Relaxed point defects in MgCu2Zn9 (I41/amd)

Each is one defect in a periodic cell, named by the atoms that it adds and removes. Nearby atoms may have rearranged, and its site needn't be the most stable one. Unless it was free, the lattice is the bulk crystal's, which may come from another functional.

One Mg vacancy (Cu12Mg5Zn54), relaxed in r2SCAN:
71
Lattice="0 10.3441 0 5.172 -5.172 9.8907 20.6882 0 19.7815" pbc="T T T"
Zn 1.251 0.459 1.21
Zn 1.251 4.713 1.21
Zn 2.108 6.499 2.852
Zn 2.108 9.017 2.852
Zn 2.126 1.329 3.733
Zn 2.126 3.843 3.733
Zn 3.914 -0.47 4.514
Zn 3.914 5.642 4.514
Zn 5.172 7.758 5.77
Cu 5.172 0.014 6.602
Cu 5.172 5.158 6.602
Zn 7.288 6.5 7.025
Zn 7.288 9.016 7.025
Zn 5.172 2.586 7.456
Cu 7.779 2.586 8.235
Zn 6.431 0.478 8.687
Zn 6.431 4.694 8.687
Mg 5.172 -2.586 9.071
Zn 8.222 -1.327 9.452
Zn 8.222 6.499 9.452
Cu 10.344 -0.004 9.894
Cu 10.344 5.176 9.894
Zn 8.217 1.335 10.329
Zn 8.217 3.837 10.329
Zn 10.344 7.758 10.715
Cu 7.762 -2.586 11.536
Zn 9.085 -0.464 11.978
Zn 11.603 -0.464 11.978
Zn 9.085 5.636 11.978
Zn 11.603 5.636 11.978
Mg 10.344 2.586 12.359
Zn 13.39 6.501 13.623
Zn 13.39 9.015 13.623
Mg 10.344 -2.586 14.038
Zn 11.602 0.47 14.405
Zn 11.602 4.702 14.405
Cu 12.945 2.586 14.828
Zn 14.26 0.468 15.272
Zn 14.26 4.704 15.272
Mg 15.516 7.758 15.66
Zn 12.462 -3.843 16.049
Zn 12.462 -1.329 16.049
Mg 15.516 2.586 17.282
Zn 14.259 -0.46 17.697
Zn 16.773 -0.46 17.697
Zn 14.259 5.632 17.697
Zn 16.773 5.632 17.697
Cu 18.081 7.758 18.126
Zn 19.429 5.65 18.578
Zn 19.429 9.866 18.578
Zn 15.516 -2.586 18.949
Zn 17.638 1.327 19.342
Zn 17.638 3.845 19.342
Zn 17.644 -1.335 20.22
Zn 17.644 6.507 20.22
Zn 19.437 0.459 20.991
Zn 19.437 4.713 20.991
Cu 18.099 2.586 21.426
Zn 20.688 2.586 22.262
Zn 18.58 -3.845 22.634
Zn 18.58 -1.327 22.634
Cu 20.688 0.021 23.086
Cu 20.688 5.151 23.086
Zn 20.688 -2.586 23.864
Cu 23.26 -2.586 24.719
Zn 21.945 -0.468 25.163
Zn 21.945 5.64 25.163
Zn 23.742 1.329 25.939
Zn 23.742 3.843 25.939
Zn 23.745 -3.844 26.807
Zn 23.745 -1.328 26.807

One Cu vacancy (Cu11Mg6Zn54), relaxed in r2SCAN:
71
Lattice="0 10.3441 0 5.172 -5.172 9.8907 20.6882 0 19.7815" pbc="T T T"
Zn 1.223 0.467 1.232
Zn 2.127 6.523 2.834
Zn 1.96 9.048 2.896
Zn 1.96 1.296 3.698
Zn 2.127 3.822 3.76
Zn 3.884 -0.45 4.493
Zn 3.918 5.675 4.504
Zn 5.172 7.808 5.713
Cu 5.172 0.215 6.508
Cu 5.172 5.36 6.643
Zn 7.203 9.076 6.983
Zn 7.365 6.568 7.074
Zn 5.172 2.654 7.436
Cu 7.758 2.586 8.242
Zn 6.417 0.491 8.664
Zn 6.447 4.715 8.676
Mg 5.172 -2.792 9.011
Zn 8.151 -1.396 9.411
Zn 8.313 6.44 9.502
Cu 10.344 4.958 9.977
Zn 8.278 1.269 10.301
Zn 8.15 3.784 10.379
Zn 10.344 7.708 10.772
Zn 6.436 -0.456 11.095
Cu 7.734 -2.602 11.549
Zn 9.09 -0.503 11.981
Zn 11.598 -0.503 11.981
Zn 9.056 5.622 11.992
Zn 11.632 5.622 11.992
Mg 10.344 2.721 12.322
Zn 13.556 6.469 13.588
Zn 13.389 8.994 13.65
Mg 10.344 -2.721 14.054
Zn 11.598 0.503 14.395
Zn 11.632 4.723 14.384
Cu 12.954 2.602 14.826
Zn 14.252 0.456 15.28
Zn 14.293 4.705 15.252
Mg 15.516 7.788 15.667
Zn 12.538 -3.784 15.996
Zn 12.41 -1.269 16.075
Mg 15.516 2.792 17.365
Zn 14.271 -0.491 17.711
Zn 16.761 -0.491 17.711
Zn 14.241 5.63 17.699
Zn 16.791 5.63 17.699
Cu 18.102 7.758 18.133
Zn 19.413 9.887 18.567
Zn 15.516 -2.654 18.939
Zn 17.709 3.776 19.301
Zn 17.547 1.268 19.392
Cu 15.516 4.984 19.733
Zn 17.582 6.441 20.191
Zn 17.71 -1.388 20.27
Mg 20.688 7.728 20.599
Zn 19.465 0.467 21.014
Zn 19.424 4.716 20.986
Cu 18.126 2.57 21.44
Zn 20.688 2.616 22.148
Zn 18.561 -3.822 22.616
Zn 18.728 -1.296 22.678
Cu 20.688 5.172 23.078
Zn 20.688 -2.616 24.008
Cu 23.25 -2.57 24.717
Zn 21.911 -0.467 25.143
Zn 21.953 5.628 25.171
Zn 23.666 1.388 25.887
Zn 23.794 3.903 25.965
Zn 23.829 -1.268 26.764
Zn 23.667 -3.776 26.855
Zn 24.615 0.491 28.445

One Zn vacancy (Cu12Mg6Zn53), relaxed in r2SCAN:
71
Lattice="0 10.3441 0 5.172 -5.172 9.8907 20.6882 0 19.7815" pbc="T T T"
Mg 0.376 7.678 0.562
Zn 1.053 2.321 1.386
Zn 1.468 -0.801 2.63
Zn 2.506 7.184 2.62
Zn 2.232 1.51 3.658
Zn 2.388 4.027 3.655
Zn 3.403 -0.765 4.455
Zn 3.632 6.019 4.612
Zn 5.055 7.832 5.762
Cu 4.911 -0.065 6.546
Cu 5.11 5.396 6.593
Zn 7.127 9.056 6.837
Zn 5.039 2.512 7.393
Cu 7.715 2.571 8.294
Mg 4.964 -2.7 8.685
Zn 6.302 0.405 8.691
Zn 6.465 4.791 8.726
Zn 7.841 -1.572 9.335
Zn 8.351 6.35 9.828
Cu 10.202 9.542 9.893
Zn 8.545 1.165 10.206
Cu 10.57 4.974 10.187
Zn 8.289 3.788 10.499
Zn 10.973 7.414 11.061
Zn 6.647 -0.199 11.297
Cu 8.66 -2.283 11.638
Zn 9.625 -0.008 12.209
Zn 12.546 5.544 12.196
Zn 9.399 5.623 12.236
Zn 12.118 9.44 12.182
Mg 10.557 2.893 12.295
Zn 13.113 7.625 13.855
Mg 10.171 -2.339 14.117
Zn 11.355 0.579 14.218
Zn 11.105 4.979 14.225
Cu 12.466 2.845 14.442
Zn 13.914 0.081 14.7
Zn 13.773 5.071 14.849
Zn 14.791 2.533 15.122
Mg 15.308 7.635 15.934
Zn 12.15 -3.796 16.064
Zn 12.269 -1.273 16.065
Zn 12.628 1.373 16.72
Zn 14.091 5.492 17.636
Zn 16.714 -0.502 17.777
Zn 14.196 -0.418 17.764
Mg 15.697 2.34 17.846
Zn 16.568 5.499 17.796
Cu 17.893 7.672 18.143
Zn 19.251 5.636 18.521
Zn 15.447 -2.515 18.896
Zn 17.81 3.672 19.419
Zn 17.918 1.079 19.522
Zn 17.192 6.223 20.191
Zn 17.933 -1.615 20.392
Zn 20.243 0.217 20.712
Zn 19.625 4.985 20.948
Cu 19.122 2.488 21.297
Zn 18.326 -3.633 22.389
Zn 19.638 -1.476 22.645
Cu 20.813 6.379 22.908
Cu 20.414 1.097 23.092
Zn 20.538 3.717 23.111
Cu 22.403 -2.619 24.716
Zn 21.496 -0.28 25.076
Zn 21.604 5.388 25.172
Zn 23.512 1.28 25.931
Zn 23.668 3.847 25.934
Zn 23.469 -1.376 26.687
Zn 23.527 -3.882 26.811
Zn 24.606 4.487 28.357
